Relaxed point defects in Zr2S3Se3 (Pm)

Each is one defect in a periodic cell, named by the atoms that it adds and removes. Nearby atoms may have rearranged, and its site needn't be the most stable one. Unless it was free, the lattice is the bulk crystal's, which may come from another functional.

One interstitial S atom (S19Se18Zr12, charge -3, atomic moments summing to 0.7 μB), loosely relaxed in r2SCAN+rVV10:
49
Lattice="3.9916 0 9.2144 10.4617 0 0.0363 0 11.0824 0" pbc="T T T"
Se 10.061 6.397 1.264
S 10.038 8.607 1.283
Se 4.432 3.709 1.512
Se 4.619 0.047 1.618
Se 9.593 3.579 1.593
Se 9.759 0.249 1.679
Se 4.739 7.425 1.697
S 2.192 0.029 1.782
S 7.294 0.084 1.771
S 7.37 3.694 1.77
S 2.212 3.759 1.781
S 2.355 7.422 1.786
S 7.22 7.434 1.91
Zr 8.53 9.301 3.109
Zr 3.31 1.843 3.235
Zr 8.5 5.604 3.188
Zr 3.392 9.272 3.213
Zr 8.463 1.843 3.325
Zr 3.382 5.623 3.252
S 5.887 1.877 4.212
S 11.159 1.882 4.226
S 5.915 5.534 4.202
S 11.19 5.567 4.238
S 5.917 9.303 4.223
S 11.203 9.273 4.235
S 3.315 0.046 5.111
S 8.537 0.007 5.124
S 3.318 3.712 5.083
S 8.542 3.748 5.103
S 3.34 7.439 5.108
S 8.574 7.45 5.051
Zr 5.93 0.029 6.023
Zr 11.155 0.018 6.02
Zr 5.943 3.717 6.009
Zr 11.162 3.734 6.021
Zr 5.943 7.422 5.972
Zr 11.152 7.431 6.014
Se 4.702 5.532 7.548
Se 4.699 9.256 7.561
Se 4.753 1.872 7.746
Se 7.153 1.891 7.679
Se 9.974 1.859 7.744
Se 12.368 1.893 7.682
Se 7.097 5.605 7.729
Se 9.925 5.565 7.674
Se 12.325 5.59 7.707
Se 9.921 9.251 7.664
Se 7.079 9.271 7.757
Se 12.304 9.297 7.755

Zr in place of one Se atom (S18Se17Zr13, charge +2), loosely relaxed in r2SCAN+rVV10:
48
Lattice="3.9916 0 9.2144 10.4617 0 0.0363 0 11.0824 0" pbc="T T T"
Se 4.428 3.702 1.462
Se 4.423 7.385 1.483
Se 4.431 11.065 1.464
S 7.549 0.028 1.602
S 7.551 3.66 1.599
Se 9.839 3.767 1.554
Se 9.581 7.383 1.553
Se 9.842 10.994 1.561
S 2.217 0.014 1.73
S 2.216 3.696 1.734
S 2.204 7.395 1.728
S 7.376 7.385 1.834
Zr 3.329 1.851 3.214
Zr 3.318 5.554 3.222
Zr 3.318 9.229 3.22
Zr 8.597 1.845 3.268
Zr 8.502 5.572 3.343
Zr 8.5 9.204 3.341
S 11.171 1.85 4.139
S 11.121 5.625 4.144
S 11.119 9.163 4.149
S 5.898 1.844 4.151
S 5.919 5.5 4.176
S 5.92 9.268 4.172
S 3.261 0.004 5.071
S 8.526 0.035 5.117
S 3.264 3.696 5.072
S 8.533 3.659 5.115
S 3.302 7.393 5.078
S 8.54 7.391 5.141
Zr 11.134 3.768 5.886
Zr 11.132 11.019 5.886
Zr 5.846 0.028 6.049
Zr 5.898 7.387 6.005
Zr 5.845 3.654 6.052
Zr 11.17 7.389 6.055
Se 4.356 1.844 7.596
Se 7.101 5.52 7.643
Se 7.042 1.838 7.652
Se 10.568 1.859 7.724
Se 12.35 5.435 7.678
Se 9.959 5.529 7.688
Se 4.719 5.562 7.718
Se 4.716 9.214 7.715
Se 7.097 9.255 7.654
Se 9.961 9.258 7.684
Se 12.348 9.372 7.691
Zr 12.752 1.831 9.243

Zr in place of one Se atom (S18Se17Zr13, charge +4), loosely relaxed in r2SCAN+rVV10:
48
Lattice="3.9916 0 9.2144 10.4617 0 0.0363 0 11.0824 0" pbc="T T T"
Se 9.29 0.001 1.365
Se 4.428 3.611 1.523
Se 9.597 3.675 1.513
Se 9.599 7.399 1.512
Se 4.429 7.473 1.52
S 3.113 0 1.684
S 7.088 11.08 1.75
S 2.206 3.661 1.766
S 7.375 3.723 1.759
S 2.207 7.426 1.766
S 7.378 7.365 1.756
Zr 8.441 1.875 3.234
Zr 3.33 5.541 3.202
Zr 8.52 5.542 3.246
Zr 8.444 9.207 3.234
Zr 3.291 1.987 3.419
Zr 3.292 9.094 3.42
S 11.138 1.829 4.12
S 11.17 5.532 4.123
S 11.141 9.245 4.125
S 5.878 1.854 4.211
S 5.912 5.539 4.203
S 5.881 9.226 4.204
S 3.305 0 5.105
S 8.515 0 5.073
S 8.549 3.682 5.101
S 8.548 7.402 5.1
S 3.324 3.792 5.15
S 3.326 7.289 5.151
Zr 11.153 7.322 5.948
Zr 11.156 11.079 5.931
Zr 5.947 3.726 6.041
Zr 11.151 3.742 5.952
Zr 5.943 7.354 6.034
Zr 5.922 11.077 6.024
Se 12.424 1.788 7.565
Se 12.404 9.249 7.579
Se 7.245 1.788 7.711
Se 7.146 5.529 7.699
Se 12.344 5.515 7.661
Se 4.759 5.56 7.734
Se 9.966 5.563 7.669
Se 7.221 9.265 7.736
Se 4.829 1.847 7.842
Se 10.03 9.151 7.833
Se 4.804 9.276 7.822
Se 10.067 1.996 7.897
Zr 8.831 0.015 9.228

Zr in place of one Se atom (S18Se17Zr13, charge -2), loosely relaxed in r2SCAN+rVV10:
48
Lattice="3.9916 0 9.2144 10.4617 0 0.0363 0 11.0824 0" pbc="T T T"
Zr 8.678 1.841 0.213
Se 4.455 7.385 1.413
Se 9.578 7.381 1.421
Se 4.676 0.016 1.541
Se 4.643 3.68 1.531
S 2.289 3.718 1.63
S 2.293 11.054 1.64
S 7.2 0.137 1.722
Se 9.985 0.063 1.685
S 7.208 3.524 1.716
Se 10.004 3.617 1.696
S 2.239 7.392 1.689
S 7.364 7.381 1.713
Zr 3.361 1.843 3.077
Zr 8.488 5.432 3.111
Zr 3.359 5.488 3.143
Zr 3.37 9.293 3.136
Zr 8.49 9.328 3.123
Zr 8.529 1.842 3.309
S 11.185 1.84 4.132
S 11.131 5.588 4.077
S 11.126 9.187 4.082
S 5.853 1.843 4.242
S 5.908 5.465 4.191
S 5.916 9.3 4.192
S 8.533 7.378 4.948
S 3.256 0.013 5.023
S 3.256 3.679 5.02
S 3.298 7.393 4.995
S 8.536 3.698 5.082
S 8.528 11.07 5.087
Zr 11.133 3.736 5.841
Zr 11.12 11.036 5.845
Zr 5.902 7.382 5.925
Zr 11.138 7.383 5.93
Zr 5.801 0.086 6.135
Zr 5.807 3.593 6.136
Se 7.159 1.834 7.579
Se 4.153 1.854 7.621
Se 7.092 5.537 7.623
Se 9.945 5.533 7.615
Se 12.335 5.46 7.607
Se 7.084 9.242 7.635
Se 9.935 9.224 7.61
Se 12.324 9.338 7.622
Se 10.587 1.846 7.674
Se 4.706 5.582 7.708
Se 4.695 9.182 7.699

Zr in place of one Se atom (S18Se17Zr13, charge +3, atomic moments summing to 0.7 μB), loosely relaxed in r2SCAN+rVV10:
48
Lattice="3.9916 0 9.2144 10.4617 0 0.0363 0 11.0824 0" pbc="T T T"
Se 9.326 11.081 1.382
Se 4.424 3.629 1.527
Se 9.598 3.674 1.521
Se 9.599 7.4 1.52
Se 4.423 7.455 1.522
S 3.117 0 1.709
S 7.12 -0.001 1.776
S 2.204 3.672 1.768
S 7.377 3.721 1.766
S 2.203 7.417 1.768
S 7.379 7.368 1.766
Zr 8.444 1.856 3.237
Zr 3.327 5.543 3.22
Zr 8.445 9.227 3.237
Zr 8.52 5.543 3.257
Zr 3.289 1.953 3.388
Zr 3.29 9.129 3.389
S 11.143 1.818 4.126
S 11.168 5.534 4.142
S 11.142 9.255 4.13
S 5.88 1.853 4.21
S 5.912 5.541 4.209
S 5.883 9.23 4.205
S 3.313 0.001 5.116
S 8.521 0.001 5.088
S 8.547 3.677 5.1
S 3.325 3.774 5.142
S 3.325 7.312 5.146
S 8.546 7.407 5.1
Zr 5.941 3.716 6.044
Zr 11.156 3.724 5.964
Zr 11.157 7.345 5.962
Zr 5.938 7.366 6.04
Zr 5.918 11.081 6.037
Zr 11.177 11.079 5.965
Se 12.451 1.807 7.558
Se 12.433 9.244 7.57
Se 7.224 1.815 7.721
Se 7.142 5.536 7.698
Se 12.345 5.525 7.66
Se 4.755 5.553 7.736
Se 9.967 5.554 7.671
Se 7.206 9.257 7.738
Se 4.795 1.836 7.812
Se 10.03 9.157 7.822
Se 4.777 9.272 7.794
Se 10.058 1.953 7.858
Zr 8.796 0.004 9.124

Zr in place of one Se atom (S18Se17Zr13, charge +1, atomic moments summing to 0.6 μB), loosely relaxed in r2SCAN+rVV10:
48
Lattice="3.9916 0 9.2144 10.4617 0 0.0363 0 11.0824 0" pbc="T T T"
Se 4.427 3.7 1.454
Se 9.806 3.774 1.535
Se 4.443 7.387 1.486
Se 9.811 11 1.536
Se 4.433 11.067 1.458
S 7.53 0.026 1.622
S 7.527 3.659 1.624
Se 9.589 7.387 1.551
S 2.22 0.01 1.723
S 2.216 3.697 1.731
S 2.222 7.397 1.723
S 7.385 7.389 1.832
Zr 3.335 1.849 3.212
Zr 3.333 5.551 3.222
Zr 3.333 9.233 3.222
Zr 8.598 1.847 3.271
Zr 8.513 5.559 3.332
Zr 8.511 9.221 3.338
S 11.181 1.845 4.131
S 11.14 5.614 4.14
S 11.136 9.165 4.144
S 5.904 1.844 4.173
S 5.927 5.483 4.201
S 5.93 9.291 4.201
S 3.27 0.001 5.056
S 8.555 0.022 5.121
S 3.272 3.699 5.054
S 8.557 3.679 5.117
S 3.312 7.394 5.075
S 8.548 7.387 5.134
Zr 11.137 3.751 5.888
Zr 11.136 11.029 5.892
Zr 5.908 7.387 5.997
Zr 11.17 7.39 6.041
Zr 5.851 0.074 6.12
Zr 5.851 3.612 6.119
Se 4.159 1.847 7.555
Se 7.153 1.844 7.606
Se 10.497 1.849 7.705
Se 12.356 5.438 7.667
Se 7.106 5.532 7.653
Se 9.965 5.53 7.682
Se 4.725 5.563 7.734
Se 4.722 9.21 7.73
Se 7.103 9.249 7.665
Se 9.963 9.251 7.68
Se 12.351 9.347 7.683
Zr 12.672 1.838 9.216

Zr in place of one Se atom (S18Se17Zr13, charge -1, atomic moments summing to 0.7 μB), loosely relaxed in r2SCAN+rVV10:
48
Lattice="3.9916 0 9.2144 10.4617 0 0.0363 0 11.0824 0" pbc="T T T"
Zr 8.706 1.848 0.161
Se 4.446 7.387 1.421
Se 9.575 7.376 1.44
Se 4.639 0.014 1.523
Se 4.633 3.673 1.522
S 2.268 3.7 1.639
S 2.27 11.076 1.637
Se 9.969 0.024 1.651
S 7.254 0.127 1.691
S 7.238 3.551 1.699
Se 9.983 3.641 1.663
S 2.229 7.39 1.689
S 7.362 7.383 1.73
Zr 3.353 1.852 3.104
Zr 3.353 5.496 3.145
Zr 8.485 5.459 3.149
Zr 3.352 9.275 3.148
Zr 8.492 9.288 3.166
Zr 8.533 1.848 3.299
S 11.178 1.843 4.127
S 11.125 5.595 4.082
S 11.121 9.179 4.087
S 5.859 1.841 4.226
S 5.911 5.473 4.183
S 5.916 9.291 4.181
S 3.254 0.009 5.026
S 3.259 3.685 5.025
S 3.298 7.39 4.999
S 8.533 7.378 4.982
S 8.531 3.688 5.085
S 8.528 11.079 5.082
Zr 11.133 3.744 5.844
Zr 11.128 11.032 5.849
Zr 5.9 7.382 5.938
Zr 11.144 7.382 5.951
Zr 5.812 0.074 6.115
Zr 5.818 3.607 6.115
Se 7.147 1.835 7.581
Se 4.185 1.852 7.609
Se 7.094 5.536 7.623
Se 9.948 5.531 7.625
Se 12.338 5.455 7.614
Se 7.087 9.243 7.634
Se 9.941 9.233 7.617
Se 12.33 9.339 7.629
Se 10.587 1.851 7.676
Se 4.709 5.576 7.708
Se 4.699 9.186 7.698

Zr in place of one Se atom (S18Se17Zr13, charge -3, atomic moments summing to 0.7 μB), loosely relaxed in r2SCAN+rVV10:
48
Lattice="3.9916 0 9.2144 10.4617 0 0.0363 0 11.0824 0" pbc="T T T"
Zr 8.633 1.839 0.237
Se 4.469 7.384 1.422
Se 9.571 7.38 1.44
Se 4.675 0.018 1.54
Se 4.659 3.674 1.537
Se 9.969 0.029 1.647
S 2.283 3.713 1.64
S 2.286 11.057 1.644
S 7.189 0.112 1.712
S 7.193 3.56 1.709
Se 9.98 3.655 1.653
S 2.248 7.391 1.686
S 7.364 7.388 1.732
Zr 3.363 1.842 3.08
Zr 8.484 5.404 3.117
Zr 3.364 5.479 3.143
Zr 3.372 9.298 3.138
Zr 8.49 9.366 3.127
Zr 8.533 1.844 3.262
S 11.183 1.84 4.121
S 11.149 5.582 4.079
S 11.142 9.183 4.084
S 5.86 1.839 4.25
S 5.903 5.456 4.205
S 5.911 9.312 4.207
S 8.537 7.379 4.947
S 3.257 0.014 5.016
S 3.26 3.678 5.015
S 3.305 7.393 4.993
S 8.548 3.711 5.086
S 8.545 11.065 5.09
Zr 11.126 3.731 5.839
Zr 11.113 11.04 5.842
Zr 5.909 7.383 5.92
Zr 11.138 7.384 5.924
Zr 5.801 0.107 6.165
Zr 5.812 3.575 6.162
Se 4.091 1.842 7.594
Se 7.197 1.844 7.573
Se 7.101 5.549 7.619
Se 9.953 5.534 7.623
Se 12.343 5.461 7.593
Se 7.091 9.242 7.632
Se 9.94 9.223 7.615
Se 12.33 9.325 7.61
Se 10.569 1.843 7.673
Se 4.714 5.574 7.728
Se 4.7 9.174 7.714

Zr in place of one S atom (S17Se18Zr13, charge +2), loosely relaxed in r2SCAN+rVV10:
48
Lattice="3.9916 0 9.2144 10.4617 0 0.0363 0 11.0824 0" pbc="T T T"
Zr 1.729 0.006 0.087
Se 4.426 3.671 1.537
Se 9.677 3.7 1.479
Se 4.426 7.405 1.536
Se 9.677 7.379 1.48
Se 3.904 11.077 1.563
Se 10.275 -0.001 1.696
S 2.204 3.598 1.747
S 7.466 3.701 1.742
S 7.466 7.394 1.746
S 7.386 0.006 1.805
S 2.201 7.468 1.75
Zr 8.595 1.777 3.131
Zr 8.599 9.313 3.131
Zr 3.285 5.541 3.214
Zr 8.578 5.545 3.245
Zr 3.315 1.927 3.382
Zr 3.309 9.151 3.38
S 5.935 1.831 4.14
S 5.931 5.538 4.106
S 5.928 9.249 4.14
S 11.208 1.855 4.214
S 11.166 5.538 4.19
S 11.205 9.224 4.21
S 8.582 0.004 5.068
S 8.546 3.654 5.052
S 3.356 3.768 5.13
S 3.352 7.308 5.13
S 8.547 7.439 5.051
S 3.303 11.081 5.12
Zr 5.933 0 5.899
Zr 5.968 3.742 5.91
Zr 5.964 7.343 5.909
Zr 11.14 3.705 6.047
Zr 11.14 7.378 6.046
Zr 11.153 11.078 6.053
Se 4.635 1.867 7.625
Se 7.198 5.535 7.553
Se 4.627 9.25 7.618
Se 7.12 1.849 7.743
Se 9.909 1.851 7.666
Se 12.383 5.527 7.66
Se 4.817 5.559 7.691
Se 7.112 9.213 7.747
Se 9.901 9.274 7.665
Se 12.304 1.839 7.794
Se 10 5.564 7.79
Se 12.296 9.192 7.803

Zr in place of one S atom (S17Se18Zr13, charge +4), loosely relaxed in r2SCAN+rVV10:
48
Lattice="3.9916 0 9.2144 10.4617 0 0.0363 0 11.0824 0" pbc="T T T"
Zr 1.776 0.015 0.01
S 7.78 0.002 1.521
Se 4.41 3.664 1.531
Se 9.685 3.695 1.492
Se 4.417 7.406 1.528
Se 9.693 7.379 1.497
Se 3.74 11.078 1.579
S 2.185 3.618 1.742
S 2.193 7.456 1.749
Se 9.99 11.08 1.724
S 7.469 3.703 1.755
S 7.478 7.386 1.759
Zr 8.606 1.887 3.236
Zr 3.273 5.54 3.2
Zr 8.589 5.538 3.238
Zr 8.618 9.195 3.242
Zr 3.297 2.009 3.418
Zr 3.313 9.067 3.42
S 5.935 1.875 4.101
S 5.932 5.541 4.093
S 5.947 9.198 4.095
S 11.188 1.871 4.205
S 11.163 5.534 4.205
S 11.205 9.214 4.202
S 8.557 0.004 5.05
S 3.312 -0.001 5.072
S 8.545 3.689 5.109
S 8.552 7.39 5.106
S 3.349 3.802 5.155
S 3.349 7.273 5.159
Zr 5.917 11.074 5.778
Zr 5.959 3.788 5.91
Zr 5.968 7.301 5.915
Zr 11.148 11.079 6.028
Zr 11.139 3.715 6.076
Zr 11.142 7.362 6.067
Se 7.158 1.711 7.619
Se 7.18 5.476 7.608
Se 4.596 9.312 7.593
Se 12.37 1.76 7.665
Se 4.652 1.965 7.734
Se 12.368 5.486 7.711
Se 4.795 5.619 7.695
Se 7.1 9.206 7.734
Se 9.892 9.338 7.664
Se 9.971 1.93 7.822
Se 9.988 5.616 7.806
Se 12.288 9.151 7.801

Zr in place of one S atom (S17Se18Zr13, charge +6), loosely relaxed in r2SCAN+rVV10:
48
Lattice="3.9916 0 9.2144 10.4617 0 0.0363 0 11.0824 0" pbc="T T T"
Se 4.472 0.057 1.316
Se 4.493 7.326 1.313
Se 9.601 0.041 1.45
Se 9.592 3.723 1.431
Se 4.501 3.761 1.39
Se 9.71 7.334 1.526
S 2.264 3.773 1.629
S 2.237 7.264 1.585
S 2.238 0.11 1.702
S 7.38 3.784 1.74
S 7.474 7.406 1.826
S 7.381 10.994 1.803
Zr 3.322 9.184 2.795
Zr 8.463 1.921 3.124
Zr 3.391 2.005 3.056
Zr 3.364 5.534 3.164
Zr 8.694 9.2 3.156
Zr 8.554 5.533 3.275
S 11.192 1.956 3.945
S 11.159 5.585 4.104
S 5.922 5.664 4.139
S 5.854 1.885 4.215
S 11.522 9.428 4.314
S 5.118 9.701 4.565
S 3.348 3.708 5.01
S 8.299 11.044 4.997
S 8.58 3.667 5.057
S 3.236 7.341 5.131
S 8.53 7.499 5.069
Zr 10.571 0.31 5.635
Zr 11.24 3.73 5.871
Zr 5.964 3.805 5.97
Zr 11.053 7.237 6.047
Zr 5.836 7.419 5.991
Zr 2.98 9.636 6.128
Zr 6.073 0.263 6.266
Se 12.713 1.235 7.202
Se 7.147 5.639 7.589
Se 7.076 9.219 7.644
Se 10.12 9.408 7.563
Se 7.357 2.084 7.655
Se 12.373 5.33 7.657
Se 9.987 5.453 7.72
Se 4.765 5.664 7.71
Se 10.447 1.885 7.795
Se 4.96 2.071 7.899
Se 4.753 9.426 8.116
Se 12.237 8.616 8.218

Zr in place of one S atom (S17Se18Zr13, charge -2, atomic moments summing to 1.4 μB), loosely relaxed in r2SCAN+rVV10:
48
Lattice="3.9916 0 9.2144 10.4617 0 0.0363 0 11.0824 0" pbc="T T T"
Se 4.436 3.688 1.543
Se 9.679 3.725 1.483
Se 4.431 7.397 1.54
Se 9.681 7.36 1.481
Se 3.905 11.077 1.584
S 7.468 7.372 1.747
Se 10.338 11.073 1.678
S 7.316 0.002 1.834
S 2.214 3.648 1.773
S 7.466 3.713 1.752
S 2.209 7.442 1.775
Zr 8.613 1.734 3.079
Zr 8.612 9.349 3.081
Zr 3.316 5.545 3.264
Zr 8.565 5.546 3.296
Zr 3.34 1.914 3.369
Zr 3.335 9.169 3.372
S 5.901 1.869 4.123
S 5.904 9.212 4.123
S 11.203 1.845 4.219
S 5.927 5.547 4.187
S 11.164 5.533 4.233
S 11.2 9.23 4.226
S 8.591 0.004 5.014
S 8.551 3.627 5.033
S 8.556 7.46 5.034
S 3.283 0.003 5.09
S 3.327 3.757 5.131
S 3.321 7.333 5.136
Zr 5.912 0.002 5.944
Zr 5.942 3.65 5.998
Zr 5.944 7.439 6.006
Zr 11.126 3.652 6.083
Zr 11.124 7.423 6.084
Zr 11.141 11.08 6.113
Se 4.556 1.842 7.595
Se 7.246 1.825 7.634
Se 7.166 5.562 7.617
Se 4.561 9.226 7.602
Se 7.259 9.29 7.61
Se 9.869 1.826 7.71
Se 12.358 1.855 7.719
Se 4.767 5.525 7.72
Se 12.356 5.548 7.687
Se 9.881 9.236 7.721
Se 12.37 9.241 7.705
Se 9.944 5.522 7.76
Zr 5.789 11.08 9.125

Zr in place of one S atom (S17Se18Zr13, charge +3, atomic moments summing to 0.7 μB), loosely relaxed in r2SCAN+rVV10:
48
Lattice="3.9916 0 9.2144 10.4617 0 0.0363 0 11.0824 0" pbc="T T T"
Se 4.425 3.667 1.526
Se 9.684 3.692 1.498
Se 4.431 7.404 1.528
Se 9.693 7.386 1.503
S 7.723 0.002 1.563
Se 3.77 11.079 1.564
Se 9.967 0.005 1.699
S 2.203 3.612 1.743
S 7.469 3.695 1.758
S 7.478 7.395 1.762
S 2.209 7.46 1.752
Zr 8.6 1.869 3.243
Zr 3.288 5.538 3.201
Zr 8.584 5.54 3.235
Zr 8.61 9.217 3.246
Zr 3.329 1.973 3.397
Zr 3.339 9.105 3.401
S 5.94 1.836 4.109
S 5.938 5.54 4.091
S 5.953 9.242 4.109
S 11.197 1.859 4.198
S 11.167 5.535 4.196
S 11.211 9.224 4.197
S 3.313 0 5.099
S 8.561 0.006 5.077
S 8.553 3.687 5.098
S 3.349 3.787 5.136
S 3.346 7.285 5.139
S 8.557 7.395 5.093
Zr 5.957 3.75 5.897
Zr 5.961 7.334 5.9
Zr 5.91 11.079 5.923
Zr 11.148 11.079 6.033
Zr 11.145 3.708 6.059
Zr 11.146 7.367 6.053
Se 7.171 5.498 7.582
Se 4.592 9.236 7.601
Se 7.146 1.793 7.669
Se 12.364 1.774 7.675
Se 4.647 1.985 7.719
Se 12.369 5.49 7.696
Se 4.799 5.596 7.672
Se 9.885 9.317 7.652
Se 9.964 1.929 7.802
Se 9.988 5.605 7.782
Se 7.089 9.178 7.754
Se 12.282 9.153 7.807
Zr 5.716 0.009 9.198

Zr in place of one S atom (S17Se18Zr13, charge +1, atomic moments summing to 0.7 μB), loosely relaxed in r2SCAN+rVV10:
48
Lattice="3.9916 0 9.2144 10.4617 0 0.0363 0 11.0824 0" pbc="T T T"
Zr 1.759 11.065 0.025
Se 4.428 3.681 1.541
Se 9.676 3.707 1.478
Se 4.426 7.404 1.534
Se 9.675 7.371 1.478
Se 3.913 11.078 1.554
S 7.466 3.704 1.747
S 7.465 7.386 1.749
Se 10.313 11.068 1.675
S 7.374 0.003 1.813
S 2.204 3.619 1.754
S 2.202 7.466 1.752
Zr 8.604 1.764 3.113
Zr 8.605 9.32 3.117
Zr 3.292 5.548 3.228
Zr 8.574 5.544 3.265
Zr 3.316 1.924 3.371
Zr 3.313 9.159 3.373
S 5.92 1.842 4.141
S 5.93 5.548 4.139
S 5.914 9.235 4.138
S 11.203 1.849 4.213
S 11.164 5.541 4.211
S 11.197 9.227 4.218
S 8.584 0.004 5.049
S 3.29 0.003 5.103
S 8.543 3.644 5.051
S 3.347 3.766 5.128
S 3.341 7.317 5.131
S 8.545 7.444 5.052
Zr 5.953 3.73 5.941
Zr 5.919 11.076 5.895
Zr 5.952 7.376 5.961
Zr 11.134 3.686 6.058
Zr 11.129 7.399 6.067
Zr 11.142 11.076 6.078
Se 4.59 1.836 7.622
Se 7.182 5.554 7.588
Se 4.59 9.225 7.619
Se 7.162 1.836 7.696
Se 9.891 1.831 7.703
Se 4.794 5.53 7.71
Se 12.369 5.547 7.671
Se 9.905 9.241 7.735
Se 12.361 9.245 7.727
Se 7.204 9.272 7.667
Se 12.338 1.859 7.762
Se 9.979 5.529 7.778

Zr in place of one S atom (S17Se18Zr13, charge +5, atomic moments summing to 0.6 μB), loosely relaxed in r2SCAN+rVV10:
48
Lattice="3.9916 0 9.2144 10.4617 0 0.0363 0 11.0824 0" pbc="T T T"
Se 4.468 0.052 1.332
Se 4.486 7.323 1.309
Se 9.595 0.045 1.448
Se 9.589 3.726 1.447
Se 4.49 3.752 1.397
Se 9.702 7.34 1.535
S 2.236 7.25 1.583
S 2.238 0.102 1.718
S 2.258 3.767 1.65
S 7.378 3.787 1.745
S 7.472 7.419 1.824
S 7.38 10.995 1.803
Zr 3.321 9.165 2.818
Zr 8.453 1.917 3.136
Zr 3.387 1.997 3.078
Zr 3.368 5.542 3.175
Zr 8.692 9.212 3.175
Zr 8.549 5.544 3.283
S 11.18 1.943 3.955
S 11.158 5.6 4.108
S 5.926 5.654 4.146
S 5.846 1.889 4.21
S 11.489 9.419 4.308
S 5.188 9.652 4.501
S 3.347 3.719 5.015
S 8.26 11.05 5.008
S 8.572 3.67 5.063
S 3.251 7.376 5.104
S 8.539 7.502 5.074
Zr 10.54 0.299 5.655
Zr 11.231 3.748 5.855
Zr 5.966 3.788 5.986
Zr 5.844 7.428 5.996
Zr 11.103 7.278 6.063
Zr 3.044 9.752 6.084
Zr 5.96 0.228 6.273
Se 12.777 1.184 7.112
Se 7.153 5.636 7.591
Se 7.087 9.24 7.642
Se 10.097 9.4 7.574
Se 7.328 2.047 7.658
Se 12.386 5.309 7.651
Se 10.005 5.478 7.723
Se 4.77 5.66 7.712
Se 10.484 1.893 7.78
Se 4.944 2.089 7.912
Se 4.754 9.337 8.112
Se 12.252 8.652 8.177

Zr in place of one S atom (S17Se18Zr13, charge -1, atomic moments summing to 2.1 μB), loosely relaxed in r2SCAN+rVV10:
48
Lattice="3.9916 0 9.2144 10.4617 0 0.0363 0 11.0824 0" pbc="T T T"
Se 4.43 3.682 1.541
Se 9.675 3.718 1.482
Se 4.428 7.398 1.54
Se 9.677 7.365 1.482
Se 3.909 11.079 1.585
S 7.466 7.376 1.749
Se 10.335 11.08 1.679
S 7.335 0.002 1.822
S 2.209 3.641 1.767
S 7.465 3.713 1.752
S 2.206 7.445 1.77
Zr 8.604 1.745 3.091
Zr 8.604 9.341 3.092
Zr 3.31 5.543 3.254
Zr 8.567 5.545 3.288
Zr 3.332 1.918 3.37
Zr 3.329 9.165 3.371
S 5.908 1.861 4.126
S 5.908 9.218 4.129
S 11.202 1.844 4.217
S 5.928 5.545 4.166
S 11.164 5.536 4.224
S 11.199 9.229 4.212
S 8.588 0.004 5.029
S 8.552 3.634 5.04
S 8.555 7.455 5.041
S 3.286 0.002 5.095
S 3.33 3.759 5.131
S 3.325 7.327 5.135
Zr 5.915 0.002 5.946
Zr 5.946 3.669 5.979
Zr 5.944 7.413 5.985
Zr 11.128 3.663 6.071
Zr 11.129 7.417 6.067
Zr 11.141 11.075 6.092
Se 7.225 1.847 7.645
Se 4.567 1.871 7.613
Se 7.167 5.554 7.606
Se 4.573 9.206 7.623
Se 7.228 9.264 7.633
Se 9.891 1.822 7.717
Se 12.355 1.848 7.716
Se 4.782 5.531 7.722
Se 12.358 5.549 7.677
Se 9.897 9.235 7.727
Se 12.361 9.24 7.717
Se 9.963 5.532 7.763
Zr 5.772 0.006 9.159

Zr in place of one S atom (S17Se18Zr13, charge -3, atomic moments summing to 0.8 μB), loosely relaxed in r2SCAN+rVV10:
48
Lattice="3.9916 0 9.2144 10.4617 0 0.0363 0 11.0824 0" pbc="T T T"
Se 4.426 3.687 1.534
Se 9.682 3.729 1.484
Se 4.429 7.388 1.543
Se 9.689 7.362 1.485
Se 3.894 11.077 1.586
Se 10.353 0.002 1.694
S 7.472 7.369 1.742
S 2.205 3.665 1.766
S 7.465 3.714 1.751
S 2.209 7.441 1.777
S 7.304 11.079 1.82
Zr 8.607 1.724 3.069
Zr 8.61 9.358 3.075
Zr 3.317 5.541 3.272
Zr 8.561 5.545 3.301
Zr 3.336 1.924 3.365
Zr 3.345 9.169 3.372
S 5.898 1.857 4.101
S 5.907 9.215 4.105
S 11.202 1.838 4.228
S 5.929 5.546 4.195
S 11.162 5.532 4.24
S 11.2 9.233 4.221
S 8.588 0.008 5.014
S 8.556 3.62 5.028
S 8.564 7.465 5.028
S 3.285 0.006 5.096
S 3.324 3.756 5.136
S 3.313 7.34 5.14
Zr 5.907 0.002 5.976
Zr 5.94 3.607 5.992
Zr 5.941 7.478 6.004
Zr 11.128 3.649 6.086
Zr 11.126 7.437 6.083
Zr 11.143 11.071 6.114
Se 4.57 1.87 7.621
Se 7.162 5.557 7.591
Se 4.57 9.206 7.621
Se 7.26 9.266 7.614
Se 7.244 1.841 7.651
Se 9.867 1.818 7.709
Se 12.369 1.849 7.714
Se 4.772 5.526 7.702
Se 12.355 5.554 7.684
Se 9.873 9.233 7.728
Se 12.373 9.24 7.716
Se 9.938 5.53 7.754
Zr 5.797 11.071 9.107

Se in place of one Zr atom (S18Se19Zr11, charge +2), loosely relaxed in r2SCAN+rVV10:
48
Lattice="3.9916 0 9.2144 10.4617 0 0.0363 0 11.0824 0" pbc="T T T"
Se 4.452 11.075 1.444
Se 9.581 0.001 1.504
Se 4.426 3.731 1.516
Se 9.603 3.659 1.495
Se 4.432 7.34 1.515
Se 9.618 7.408 1.517
S 2.23 0.001 1.683
S 2.201 3.718 1.719
S 2.206 7.365 1.706
S 7.368 0.005 1.77
S 7.394 3.697 1.823
S 7.405 7.389 1.807
Zr 3.338 9.203 3.148
Zr 3.341 1.872 3.156
Zr 8.484 1.818 3.28
Zr 3.308 5.544 3.258
Zr 8.52 5.537 3.256
Zr 8.487 9.268 3.276
S 11.182 1.793 4.082
S 11.14 5.54 4.099
S 11.18 9.281 4.06
S 5.886 1.807 4.205
S 5.91 5.538 4.197
S 5.889 9.27 4.204
S 3.293 11.073 5.033
S 8.552 0 5.126
S 3.303 3.665 5.059
S 8.568 3.694 5.103
S 3.305 7.42 5.064
S 8.565 7.39 5.095
Se 11.508 0.008 5.645
Zr 11.141 3.708 5.874
Zr 11.154 7.388 5.857
Zr 5.92 3.68 6.03
Zr 5.924 7.395 6.026
Zr 6.015 11.077 6.117
Se 12.209 1.882 7.625
Se 7.173 5.534 7.618
Se 12.388 5.534 7.576
Se 12.219 9.159 7.648
Se 4.758 1.87 7.747
Se 7.145 1.874 7.715
Se 4.761 9.211 7.748
Se 7.142 9.197 7.727
Se 4.801 5.548 7.782
Se 9.98 2.463 7.965
Se 10.097 5.562 7.993
Se 9.992 8.604 7.96
